Relaxed structures from a DFT study of these cases:
- Cl on Si's site in NiSi (Pnma)
- interstitial Cl in NiSi (Pnma)
- off-center Cl on Ni's site in NiSi (Pnma)

They can include metastable forms and reference structures, such as a clean host or a free molecule. Learned potentials proposed many of the starting structures, and made any amorphous part.

A periodic cell (ClNi96Si96), relaxed in r2SCAN:
193
Lattice="-10.2237 10.0283 0 10.2237 10.0283 0 0 -10.0283 -11.1466" pbc="T T T"
Si 0.922 -5.866 -10.673
Si -4.191 -2.516 -10.69
Si 0.91 -2.511 -10.677
Si 5.994 -2.526 -10.653
Si -9.294 0.831 -10.654
Si -4.191 0.845 -10.69
Si 0.91 0.84 -10.677
Si 5.994 0.854 -10.653
Si -4.206 4.179 -10.687
Si 0.922 4.195 -10.673
Si 6.018 4.178 -10.687
Si 0.93 7.526 -10.654
Ni -2.593 -4.209 -10.132
Ni 2.505 -4.185 -10.088
Ni -7.697 -0.836 -10.085
Ni -2.573 -0.836 -10.128
Ni 2.51 -0.836 -10.092
Ni 7.614 -0.836 -10.103
Ni -7.703 2.497 -10.083
Ni -2.593 2.538 -10.132
Ni 2.505 2.513 -10.088
Ni 7.621 2.506 -10.086
Ni -2.603 5.851 -10.086
Ni 2.521 5.86 -10.083
Ni -0.034 -7.532 -9.39
Ni -0.03 -4.201 -9.428
Ni -5.145 -0.836 -9.43
Ni -0.041 -0.836 -9.417
Ni 5.061 -0.836 -9.414
Ni -5.158 2.514 -9.424
Ni -0.03 2.53 -9.428
Ni 5.059 2.521 -9.403
Ni -5.165 5.836 -9.403
Ni 5.065 5.842 -9.424
Ni -0.034 5.86 -9.39
Ni -0.044 9.193 -9.404
Si -1.632 -2.551 -8.878
Si -1.632 0.879 -8.878
Si -1.634 -5.863 -8.83
Si 3.463 -2.509 -8.829
Si -6.748 0.83 -8.815
Si 3.463 0.837 -8.829
Si 8.578 0.83 -8.82
Si -6.76 4.173 -8.824
Si -1.634 4.191 -8.83
Si 3.464 4.184 -8.824
Si -1.646 7.527 -8.82
Si 3.475 7.527 -8.815
Si -3.404 -0.836 -8.021
Si -3.469 2.561 -7.952
Si 6.754 5.796 -7.952
Si 1.651 -4.197 -7.901
Si 1.632 -0.836 -7.903
Si -8.574 2.497 -7.89
Si 1.651 2.525 -7.901
Si 6.752 2.502 -7.899
Si -3.472 5.855 -7.899
Si 1.65 5.86 -7.89
Si -3.479 9.193 -7.898
Si 1.642 9.193 -7.895
Ni 0.059 -2.555 -7.354
Ni 0.059 0.884 -7.354
Ni 0.046 -5.873 -7.312
Ni 5.147 0.837 -7.312
Ni -5.073 0.879 -7.335
Ni -5.079 4.199 -7.31
Ni 0.046 4.202 -7.312
Ni 5.144 4.158 -7.31
Ni -5.077 7.52 -7.312
Ni 0.04 7.527 -7.303
Ni 5.151 7.477 -7.335
Ni 0.04 10.859 -7.303
Ni -2.465 -2.64 -6.716
Ni -2.465 0.969 -6.716
Ni 2.591 -2.497 -6.638
Ni 2.591 0.826 -6.638
Ni -7.622 4.175 -6.627
Ni -2.516 4.199 -6.631
Ni 2.602 4.182 -6.627
Ni 7.708 4.158 -6.631
Ni -2.52 7.525 -6.629
Ni 2.594 7.523 -6.615
Ni -2.52 10.86 -6.629
Ni 2.594 10.863 -6.615
Si -0.963 -0.836 -6.286
Si -0.9 -4.206 -6.048
Si 4.203 -0.836 -6.043
Si -6.046 2.523 -6.044
Si -0.9 2.535 -6.048
Si 4.187 2.492 -6.04
Si 4.177 5.834 -6.044
Si -6.037 5.865 -6.04
Si -0.911 5.86 -6.035
Si -0.916 9.193 -6.032
Si 4.134 9.193 -6.049
Si -0.911 12.526 -6.035
Ni -3.876 -0.836 -5.902
Si 0.903 -2.5 -5.151
Si 0.903 0.829 -5.151
Si -4.22 1.11 -5.094
Si 6.023 4.143 -5.124
Si -4.201 4.214 -5.124
Si 0.922 4.189 -5.122
Si 6.004 7.247 -5.094
Si -4.198 7.522 -5.114
Si 0.907 7.519 -5.104
Si -4.198 10.863 -5.114
Si 0.907 10.866 -5.104
Si 0.922 14.196 -5.122
Ni 2.533 -0.836 -4.53
Ni 2.514 2.482 -4.528
Ni -2.576 2.566 -4.515
Ni 2.499 5.839 -4.516
Ni 7.647 5.791 -4.515
Ni -7.71 5.875 -4.528
Ni -2.591 5.863 -4.52
Ni -2.596 9.193 -4.519
Ni 2.499 9.193 -4.509
Ni -2.591 12.522 -4.52
Ni 2.499 12.547 -4.516
Cl -2.138 -0.836 -3.899
Ni 0.059 -0.836 -3.868
Ni 0.01 2.516 -3.858
Ni 0.01 15.869 -3.858
Ni 5.073 2.499 -3.838
Ni -5.21 2.612 -3.798
Ni 5.014 5.745 -3.798
Ni -0.038 5.846 -3.835
Ni -5.151 5.857 -3.838
Ni -5.137 9.193 -3.844
Ni -0.032 9.193 -3.834
Ni 5.02 9.193 -3.771
Ni -0.038 12.54 -3.835
Si 3.457 7.516 -3.258
Si 3.457 10.87 -3.258
Si 3.478 0.823 -3.249
Si 3.43 4.142 -3.244
Si -6.793 4.215 -3.244
Si -1.628 4.212 -3.232
Si -6.746 7.534 -3.249
Si -1.633 7.527 -3.249
Si -1.633 10.858 -3.249
Si -1.628 14.173 -3.232
Si -1.602 1.197 -3.04
Si 8.622 7.16 -3.04
Si 1.672 2.493 -2.319
Si -3.531 2.557 -2.293
Si 1.646 5.846 -2.319
Si 6.693 5.8 -2.293
Si -3.466 5.853 -2.322
Si -8.552 9.193 -2.312
Si -3.462 9.193 -2.318
Si 1.638 9.193 -2.31
Si -3.466 12.532 -2.322
Si 1.646 12.539 -2.319
Si 1.672 15.892 -2.319
Si 6.482 9.193 -1.933
Ni 0.086 0.846 -1.686
Ni 5.13 4.141 -1.728
Ni -5.094 4.216 -1.728
Ni 0.054 4.162 -1.729
Ni 5.107 7.436 -1.72
Ni -5.064 7.521 -1.737
Ni 0.043 7.511 -1.732
Ni -5.064 10.864 -1.737
Ni 0.043 10.875 -1.732
Ni 5.107 10.949 -1.72
Ni 0.054 14.223 -1.729
Ni 0.086 17.539 -1.686
Ni -2.508 7.516 -1.055
Ni -2.508 10.87 -1.055
Ni -2.512 4.182 -1.046
Ni 2.589 4.166 -1.048
Ni -7.616 7.53 -1.04
Ni 2.586 7.518 -1.05
Ni 7.692 7.476 -0.999
Ni -7.616 10.855 -1.04
Ni 2.586 10.868 -1.05
Ni 7.692 10.909 -0.999
Ni -2.512 14.204 -1.046
Ni 2.589 14.219 -1.048
Si -0.899 5.836 -0.472
Si -6.032 5.867 -0.456
Si -6.014 9.193 -0.466
Si -0.897 9.193 -0.484
Si 4.175 9.193 -0.474
Si 9.313 9.193 -0.455
Si -6.032 12.518 -0.456
Si -0.899 12.549 -0.472
Si -0.892 2.524 -0.41
Si 4.175 5.81 -0.439
Si 4.175 12.575 -0.439
Si -0.892 15.861 -0.41

A periodic cell (ClNi96Si96), relaxed in r2SCAN:
193
Lattice="-10.2237 10.0283 0 10.2237 10.0283 0 0 -10.0283 -11.1466" pbc="T T T"
Si 0.925 -5.85 -10.681
Si -4.175 -2.517 -10.652
Si 0.915 -2.511 -10.68
Si 6.024 -2.5 -10.688
Si -4.175 0.846 -10.652
Si 0.915 0.84 -10.68
Si 6.024 0.828 -10.688
Si -4.203 4.191 -10.681
Si 0.925 4.179 -10.681
Si 6.021 4.166 -10.681
Si -9.284 0.89 -10.631
Si 0.939 7.467 -10.631
Ni -2.598 -4.194 -10.101
Ni 2.522 -4.183 -10.102
Ni -7.741 -0.836 -10.082
Ni -2.576 -0.836 -10.082
Ni 2.512 -0.836 -10.092
Ni 7.597 -0.836 -10.056
Ni -7.682 2.543 -10.068
Ni -2.598 2.523 -10.101
Ni 2.522 2.512 -10.102
Ni 7.603 2.507 -10.073
Ni -2.621 5.85 -10.073
Ni 2.542 5.814 -10.068
Ni -0.047 -7.498 -9.372
Ni -0.038 -4.192 -9.423
Ni -0.031 -0.836 -9.416
Ni 5.063 -0.836 -9.407
Ni -5.145 2.516 -9.408
Ni -0.038 2.521 -9.423
Ni 5.074 2.499 -9.414
Ni -0.047 5.826 -9.372
Ni 5.078 5.841 -9.408
Ni -5.149 5.858 -9.414
Ni -0.039 9.193 -9.404
Ni -5.121 -0.836 -9.327
Si -1.653 -5.849 -8.813
Si -1.64 -2.525 -8.846
Si 3.473 -2.511 -8.838
Si -6.758 0.845 -8.813
Si 3.473 0.84 -8.838
Si 8.575 0.839 -8.811
Si -1.64 0.853 -8.846
Si -6.745 4.191 -8.812
Si -1.653 4.178 -8.813
Si 3.479 4.166 -8.812
Si -1.648 7.518 -8.811
Si 3.466 7.512 -8.813
Si 1.649 -4.206 -7.911
Si -3.432 -0.836 -7.863
Si 1.644 -0.836 -7.888
Si -8.574 2.505 -7.892
Si -3.468 2.518 -7.904
Si 1.649 2.535 -7.911
Si 6.745 2.503 -7.885
Si 6.756 5.839 -7.904
Si -3.479 5.854 -7.885
Si 1.649 5.852 -7.892
Si -3.486 9.193 -7.879
Si 1.641 9.193 -7.884
Ni 0.052 -2.553 -7.366
Ni 0.052 0.881 -7.366
Ni 0.034 -5.866 -7.311
Ni -5.066 0.834 -7.305
Ni 5.146 0.844 -7.305
Ni -5.064 4.162 -7.317
Ni 0.034 4.195 -7.311
Ni 5.16 4.195 -7.317
Ni -5.078 7.513 -7.305
Ni 0.035 7.524 -7.303
Ni 5.158 7.523 -7.305
Ni 0.035 10.861 -7.303
Ni 2.611 -2.535 -6.653
Ni 2.611 0.863 -6.653
Ni -2.515 -2.541 -6.643
Ni -2.515 0.869 -6.643
Ni -7.631 4.155 -6.628
Ni -2.515 4.189 -6.629
Ni 2.593 4.202 -6.628
Ni 7.709 4.168 -6.629
Ni -2.527 7.525 -6.618
Ni 2.594 7.522 -6.622
Ni -2.527 10.86 -6.618
Ni 2.594 10.864 -6.622
Si -0.969 -0.836 -6.233
Si -0.91 -4.194 -6.054
Si 4.201 -0.836 -6.069
Si -0.91 2.522 -6.054
Si 4.202 2.537 -6.064
Si -6.022 5.82 -6.064
Si -6.022 2.494 -6.037
Si -0.925 5.863 -6.035
Si 4.201 5.863 -6.037
Si -0.921 9.193 -6.034
Si 4.201 9.193 -6.04
Si -0.925 12.522 -6.035
Si 0.923 -2.553 -5.185
Si 0.923 0.882 -5.185
Si -4.183 0.838 -5.115
Si -4.201 4.157 -5.133
Si 0.881 4.214 -5.125
Si 6.022 4.199 -5.133
Si -4.21 7.514 -5.104
Si 0.911 7.531 -5.111
Si 6.041 7.519 -5.115
Si -4.21 10.871 -5.104
Si 0.911 10.854 -5.111
Si 0.881 14.171 -5.125
Ni 2.558 -0.836 -4.567
Ni 2.487 2.62 -4.578
Ni -7.737 5.737 -4.578
Ni -2.603 -0.836 -4.538
Ni -2.602 2.543 -4.541
Ni -2.6 5.85 -4.515
Ni 7.622 5.814 -4.541
Ni 2.513 5.862 -4.521
Ni -2.608 9.193 -4.522
Ni 2.522 9.193 -4.522
Ni -2.6 12.535 -4.515
Ni 2.513 12.523 -4.521
Ni -0.153 -0.836 -4.216
Ni -0.051 2.514 -3.86
Ni 5.102 2.561 -3.855
Ni -5.122 5.796 -3.855
Ni -0.051 15.871 -3.86
Ni -5.149 2.49 -3.842
Ni -0.044 5.871 -3.836
Ni 5.075 5.867 -3.842
Ni -5.176 9.193 -3.833
Ni -0.038 9.193 -3.837
Ni 5.083 9.193 -3.847
Ni -0.044 12.514 -3.836
Si 3.495 1.071 -3.397
Si -6.729 7.286 -3.397
Si -1.647 0.881 -3.289
Si 8.577 7.476 -3.289
Si -6.748 4.136 -3.238
Si -1.639 4.187 -3.25
Si 3.476 4.221 -3.238
Si -1.649 7.523 -3.248
Si 3.476 7.528 -3.249
Si -1.649 10.862 -3.248
Si 3.476 10.857 -3.249
Si -1.639 14.198 -3.25
Cl 0.768 -0.836 -2.314
Si -3.459 2.503 -2.335
Si 1.626 2.532 -2.334
Si -3.481 5.862 -2.308
Si 1.642 5.859 -2.321
Si 6.765 5.854 -2.335
Si -7.076 9.193 -2.26
Si -3.444 9.193 -2.339
Si 1.643 9.193 -2.325
Si 6.768 9.193 -2.349
Si -3.481 12.523 -2.308
Si 1.642 12.526 -2.321
Si 1.626 15.854 -2.334
Ni -5.057 4.149 -1.737
Ni 0.036 4.206 -1.733
Ni 5.167 4.208 -1.737
Ni 0.039 7.524 -1.732
Ni 5.161 7.53 -1.738
Ni -5.09 7.575 -1.72
Ni -5.09 10.81 -1.72
Ni 0.039 10.861 -1.732
Ni 5.161 10.855 -1.738
Ni 0.036 14.179 -1.733
Ni -0.039 1.04 -1.585
Ni -0.039 17.345 -1.585
Ni -2.526 4.184 -1.054
Ni 2.603 4.184 -1.056
Ni 2.593 7.526 -1.053
Ni 7.707 7.541 -1.07
Ni 7.707 10.844 -1.07
Ni 2.593 10.859 -1.053
Ni -2.526 14.201 -1.054
Ni 2.603 14.201 -1.056
Ni -7.545 7.377 -0.987
Ni -2.52 7.525 -1.047
Ni -2.52 10.86 -1.047
Ni -7.545 11.008 -0.987
Si -0.915 5.855 -0.462
Si 4.2 5.864 -0.467
Si -0.911 9.193 -0.464
Si 4.198 9.193 -0.46
Si -0.915 12.53 -0.462
Si 4.2 12.522 -0.467
Si -0.945 2.6 -0.386
Si -5.979 5.811 -0.449
Si 9.256 9.193 -0.375
Si -5.979 12.574 -0.449
Si -0.945 15.785 -0.386
Si -5.932 9.193 -0.231

A periodic cell (ClNi95Si96), relaxed in r2SCAN:
192
Lattice="-10.2237 10.0283 0 10.2237 10.0283 0 0 -10.0283 -11.1466" pbc="T T T"
Si 0.877 -5.846 -10.685
Si -4.206 -2.507 -10.671
Si -9.295 0.833 -10.679
Si -4.204 0.849 -10.683
Si 0.877 0.831 -10.685
Si 6.078 0.848 -10.678
Si -4.146 4.166 -10.678
Si 0.928 4.181 -10.679
Si 6.02 4.165 -10.683
Si 0.927 7.521 -10.682
Si 0.808 -2.507 -10.605
Si 6.274 -2.507 -10.434
Ni -2.616 -4.185 -10.085
Ni -7.693 -0.841 -10.072
Ni -2.616 -0.829 -10.085
Ni 7.69 -0.774 -10.091
Ni -7.711 2.529 -10.103
Ni -2.581 2.501 -10.101
Ni 2.513 2.485 -10.103
Ni 7.643 2.513 -10.101
Ni -2.533 5.789 -10.091
Ni 2.531 5.856 -10.072
Ni 2.455 -4.19 -10.048
Ni 2.455 -0.824 -10.048
Ni -0.035 -7.523 -9.416
Ni -0.079 -4.198 -9.389
Ni -5.152 -0.818 -9.411
Ni -0.079 -0.816 -9.389
Ni 5.089 -0.846 -9.417
Ni -5.152 2.533 -9.424
Ni -0.035 2.509 -9.416
Ni 5.072 2.481 -9.424
Ni 5.072 5.833 -9.411
Ni -5.135 5.86 -9.417
Ni -0.007 5.855 -9.404
Ni -0.007 9.188 -9.404
Si -1.649 -5.858 -8.824
Si -1.667 -2.507 -8.816
Si 3.439 -2.507 -8.82
Si -1.649 0.844 -8.824
Si 3.452 0.834 -8.793
Si -6.761 0.862 -8.84
Si 8.611 0.855 -8.808
Si -6.771 4.181 -8.793
Si -1.613 4.159 -8.808
Si 3.463 4.152 -8.84
Si -1.614 7.521 -8.831
Si 3.495 7.521 -8.802
Si 1.616 -4.182 -7.871
Si -3.48 -0.826 -7.885
Si 1.616 -0.832 -7.871
Si -8.585 2.524 -7.904
Si -3.461 2.531 -7.914
Si 1.639 2.49 -7.904
Si 6.763 2.483 -7.914
Si 6.744 5.84 -7.885
Si -3.444 5.852 -7.896
Si 1.667 5.855 -7.87
Si -3.444 9.19 -7.896
Si 1.667 9.188 -7.87
Ni -5.061 0.896 -7.358
Ni 5.162 4.118 -7.358
Ni 0.033 -5.856 -7.303
Ni 0.021 -2.507 -7.305
Ni 0.033 0.842 -7.303
Ni 5.155 0.812 -7.312
Ni -5.069 4.203 -7.312
Ni 0.055 4.177 -7.305
Ni -5.072 7.521 -7.329
Ni 0.067 7.521 -7.296
Ni 5.159 7.521 -7.28
Ni 0.055 10.866 -7.305
Ni -2.533 -2.507 -6.62
Ni 2.59 -2.507 -6.621
Ni 2.59 0.829 -6.611
Ni -2.499 0.855 -6.645
Ni 2.592 4.142 -6.642
Ni -7.634 4.185 -6.611
Ni -2.509 4.182 -6.628
Ni 7.724 4.159 -6.645
Ni -2.505 7.521 -6.63
Ni -2.509 10.861 -6.628
Ni 2.592 10.9 -6.642
Ni 2.651 7.521 -6.539
Si 4.217 5.759 -6.098
Si 4.217 9.283 -6.098
Si -0.917 -4.181 -6.041
Si -0.917 -0.833 -6.041
Si 4.196 -0.845 -6.037
Si -6.027 2.534 -6.042
Si -0.909 2.51 -6.038
Si 4.196 2.48 -6.042
Si -0.908 5.849 -6.043
Si -6.028 5.86 -6.037
Si -0.908 9.193 -6.043
Si -0.909 12.532 -6.038
Si -4.176 0.906 -5.176
Si 6.048 4.108 -5.176
Si 0.91 -2.507 -5.108
Si 0.907 0.827 -5.104
Si 0.886 4.143 -5.121
Si -4.195 4.186 -5.112
Si -4.191 7.521 -5.121
Si 0.905 7.521 -5.093
Si 6.054 7.521 -5.053
Si -4.195 10.857 -5.112
Si 0.886 10.899 -5.121
Si 0.907 14.216 -5.104
Ni -2.59 -0.826 -4.531
Ni 2.518 -0.837 -4.517
Ni -2.585 2.525 -4.523
Ni 2.516 2.5 -4.516
Ni 2.491 5.726 -4.542
Ni -2.595 5.849 -4.525
Ni 7.634 5.84 -4.531
Ni -7.706 5.851 -4.517
Ni -2.595 9.193 -4.525
Ni 2.491 9.317 -4.542
Ni -2.585 12.518 -4.523
Ni 2.516 12.542 -4.516
Si 3.687 7.521 -4.158
Ni 5.114 5.698 -3.925
Ni -0.048 5.848 -3.851
Ni -0.048 9.194 -3.851
Ni 5.114 9.345 -3.925
Ni -0.044 -0.843 -3.839
Ni -5.145 2.514 -3.84
Ni -0.047 2.493 -3.835
Ni 5.078 2.5 -3.84
Ni -5.15 5.857 -3.846
Ni -5.15 9.185 -3.846
Ni -0.047 12.55 -3.835
Ni -0.044 15.885 -3.839
Si 3.472 0.832 -3.252
Si -6.752 4.182 -3.252
Si -1.64 4.187 -3.25
Si -1.655 7.521 -3.254
Si -1.64 10.856 -3.25
Si -1.64 0.838 -3.248
Si 3.48 4.159 -3.223
Si -6.756 7.521 -3.245
Si 8.556 7.521 -3.241
Si 3.48 10.884 -3.223
Si -1.64 14.204 -3.248
Si -3.468 2.512 -2.327
Si 1.637 2.507 -2.326
Si -3.473 5.85 -2.325
Si 6.798 5.8 -2.339
Si 1.626 5.871 -2.348
Si -8.581 9.19 -2.322
Si -3.473 9.193 -2.325
Si 1.626 9.171 -2.348
Si 6.798 9.242 -2.339
Si -3.468 12.53 -2.327
Si 1.637 12.535 -2.326
Si 1.643 15.881 -2.322
Ni 0.057 0.84 -1.735
Ni -5.075 4.186 -1.734
Ni 0.033 4.194 -1.74
Ni 5.172 4.195 -1.727
Ni -5.072 7.521 -1.731
Ni 0.002 7.521 -1.731
Ni 0.033 10.848 -1.74
Ni 5.172 10.847 -1.727
Ni -5.075 10.857 -1.734
Ni 0.057 14.203 -1.735
Ni 0.039 17.55 -1.736
Cl 4.457 7.521 -1.507
Ni -2.524 4.173 -1.053
Ni 2.555 4.188 -1.057
Ni -2.531 7.521 -1.051
Ni 7.713 7.521 -1.055
Ni -7.621 10.867 -1.052
Ni -2.524 10.87 -1.053
Ni 2.555 10.855 -1.057
Ni 2.603 14.204 -1.052
Ni -7.623 7.521 -1.047
Ni 2.372 7.521 -0.953
Ni 7.748 10.902 -1.047
Ni -2.476 14.168 -1.047
Si -0.893 2.517 -0.469
Si -0.941 5.844 -0.459
Si -6.027 5.853 -0.46
Si -6.027 9.189 -0.46
Si -0.941 9.198 -0.459
Si 9.345 9.198 -0.468
Si -6.027 12.539 -0.472
Si -0.893 12.525 -0.469
Si 4.197 12.532 -0.472
Si -0.878 15.872 -0.468
Si 4.143 5.609 -0.304
Si 4.143 9.433 -0.304

A periodic cell (ClNi96Si95), relaxed in r2SCAN:
192
Lattice="-10.2237 10.0283 0 10.2237 10.0283 0 0 -10.0283 -11.1466" pbc="T T T"
Si 0.915 -5.853 -10.686
Si -4.201 -2.507 -10.679
Si 0.913 -2.507 -10.685
Si 6.018 -2.507 -10.683
Si -9.311 0.833 -10.676
Si -4.199 0.85 -10.696
Si 0.915 0.839 -10.686
Si 6.021 0.84 -10.67
Si -4.203 4.174 -10.67
Si 0.913 4.182 -10.676
Si 6.025 4.164 -10.696
Si 0.917 7.521 -10.672
Ni -2.595 -4.195 -10.132
Ni 2.517 -4.177 -10.095
Ni -7.709 -0.836 -10.089
Ni -2.595 -0.819 -10.132
Ni 2.517 -0.837 -10.095
Ni 7.626 -0.834 -10.086
Ni -7.715 2.506 -10.09
Ni -2.594 2.509 -10.09
Ni 2.509 2.508 -10.09
Ni 7.63 2.505 -10.09
Ni -2.597 5.849 -10.086
Ni 2.515 5.85 -10.089
Ni -0.044 -7.522 -9.414
Ni -0.034 -4.184 -9.423
Ni -5.164 -0.815 -9.441
Ni -0.034 -0.83 -9.423
Ni 5.072 -0.836 -9.41
Ni -5.152 2.505 -9.407
Ni -0.044 2.507 -9.414
Ni 5.072 2.509 -9.407
Ni -5.152 5.85 -9.41
Ni 5.059 5.829 -9.441
Ni -0.038 5.85 -9.404
Ni -0.038 9.192 -9.404
Si -1.62 -2.507 -8.894
Si -1.644 -5.849 -8.829
Si 3.473 -2.507 -8.826
Si -6.761 0.838 -8.822
Si -1.644 0.834 -8.829
Si 3.471 0.836 -8.825
Si 8.581 0.836 -8.82
Si -6.753 4.179 -8.825
Si -1.643 4.178 -8.82
Si 3.463 4.176 -8.822
Si -1.641 7.521 -8.819
Si 3.471 7.521 -8.836
Si -3.469 -0.83 -7.967
Si 6.755 5.844 -7.967
Si 1.643 -4.18 -7.898
Si 1.643 -0.835 -7.898
Si -8.587 2.514 -7.903
Si -3.469 2.495 -7.889
Si 1.637 2.5 -7.903
Si 6.754 2.519 -7.889
Si -3.47 5.849 -7.893
Si 1.644 5.847 -7.886
Si -3.47 9.194 -7.893
Si 1.644 9.195 -7.886
Ni 0.043 -5.854 -7.316
Ni 0.05 -2.507 -7.31
Ni -5.072 0.828 -7.315
Ni 0.043 0.84 -7.316
Ni 5.154 0.842 -7.307
Ni -5.07 4.172 -7.307
Ni 0.035 4.172 -7.303
Ni 5.151 4.186 -7.315
Ni -5.071 7.521 -7.306
Ni 0.046 7.521 -7.305
Ni 5.096 7.521 -7.344
Ni 0.035 10.87 -7.303
Ni -2.462 -2.507 -6.795
Ni 2.606 -2.507 -6.631
Ni -2.52 0.809 -6.632
Ni 2.6 0.839 -6.628
Ni -7.624 4.175 -6.628
Ni -2.518 4.176 -6.625
Ni 2.583 4.159 -6.627
Ni 7.704 4.205 -6.632
Ni -2.52 7.521 -6.626
Ni 2.61 7.521 -6.615
Ni -2.518 10.867 -6.625
Ni 2.583 10.883 -6.627
Si 4.144 5.808 -6.054
Si 4.144 9.234 -6.054
Si -0.898 -4.188 -6.039
Si -0.898 -0.826 -6.039
Si 4.201 -0.832 -6.041
Si -6.02 2.502 -6.035
Si -0.922 2.496 -6.041
Si 4.204 2.512 -6.035
Si -6.023 5.847 -6.041
Si -0.914 5.85 -6.037
Si -0.914 9.192 -6.037
Si -0.922 12.546 -6.041
Si 0.927 -2.507 -5.121
Si -4.211 0.83 -5.107
Si 0.91 0.825 -5.116
Si -4.197 4.176 -5.11
Si 0.907 4.173 -5.108
Si 6.012 4.184 -5.107
Si -4.198 7.521 -5.109
Si 0.91 7.521 -5.108
Cl 6.312 7.521 -5.109
Si -4.197 10.867 -5.11
Si 0.907 10.869 -5.108
Si 0.91 14.218 -5.116
Ni 2.524 -0.834 -4.522
Ni -2.596 2.505 -4.521
Ni 2.511 2.496 -4.522
Ni -7.699 5.848 -4.522
Ni -2.597 5.848 -4.52
Ni 2.502 5.847 -4.51
Ni -2.597 9.195 -4.52
Ni 2.502 9.196 -4.51
Ni -2.596 12.537 -4.521
Ni 2.511 12.546 -4.522
Ni -2.559 -0.747 -4.447
Ni 7.664 5.761 -4.447
Ni -0.035 -0.856 -3.842
Ni -5.156 2.513 -3.84
Ni -0.038 2.499 -3.843
Ni 5.068 2.502 -3.84
Ni -5.146 5.85 -3.841
Ni -0.041 5.846 -3.838
Ni 4.992 5.767 -3.789
Ni -5.146 9.193 -3.841
Ni -0.041 9.196 -3.838
Ni 4.992 9.276 -3.789
Ni -0.038 12.544 -3.843
Ni -0.035 15.898 -3.842
Si -1.64 4.173 -3.254
Si -6.752 7.521 -3.251
Si -1.639 7.521 -3.254
Si -1.64 10.869 -3.254
Si 3.469 0.834 -3.25
Si -1.632 0.86 -3.221
Si -6.755 4.181 -3.25
Si 3.463 4.157 -3.243
Si 3.466 7.521 -3.241
Si 8.598 7.521 -3.202
Si 3.463 10.885 -3.243
Si -1.632 14.182 -3.221
Si -3.471 2.505 -2.326
Si 1.64 2.5 -2.323
Si -3.469 5.847 -2.322
Si 1.639 5.849 -2.317
Si 6.722 5.829 -2.289
Si -8.578 9.188 -2.325
Si -3.469 9.195 -2.322
Si 1.639 9.194 -2.317
Si 6.722 9.214 -2.289
Si -3.471 12.538 -2.326
Si 1.64 12.543 -2.323
Si 1.645 15.883 -2.325
Ni 0.045 0.83 -1.725
Ni 5.141 4.143 -1.703
Ni -5.075 4.173 -1.74
Ni 0.042 4.167 -1.738
Ni -5.071 7.521 -1.732
Ni 0.038 7.521 -1.735
Ni 5.146 7.521 -1.735
Ni -5.075 10.869 -1.74
Ni 0.042 10.875 -1.738
Ni 5.141 10.899 -1.703
Ni 0.045 14.213 -1.725
Ni 0.049 17.55 -1.713
Ni -2.514 4.172 -1.061
Ni 2.594 4.175 -1.053
Ni -7.627 7.521 -1.05
Ni -2.52 7.521 -1.059
Ni -7.634 10.86 -1.052
Ni -2.514 10.871 -1.061
Ni 2.594 10.867 -1.053
Ni 2.589 14.211 -1.052
Ni 2.593 7.521 -1.049
Ni 7.705 7.521 -1.037
Ni 7.705 10.87 -1.035
Ni -2.518 14.201 -1.035
Si -0.912 2.505 -0.459
Si -6.032 5.844 -0.475
Si -0.906 5.844 -0.479
Si 4.198 5.844 -0.464
Si -6.032 9.198 -0.475
Si -0.906 9.199 -0.479
Si 4.198 9.199 -0.464
Si 9.309 9.192 -0.452
Si -0.912 12.537 -0.459
Si -0.915 15.878 -0.452
Si -6.036 12.52 -0.447
Si 4.188 12.55 -0.447
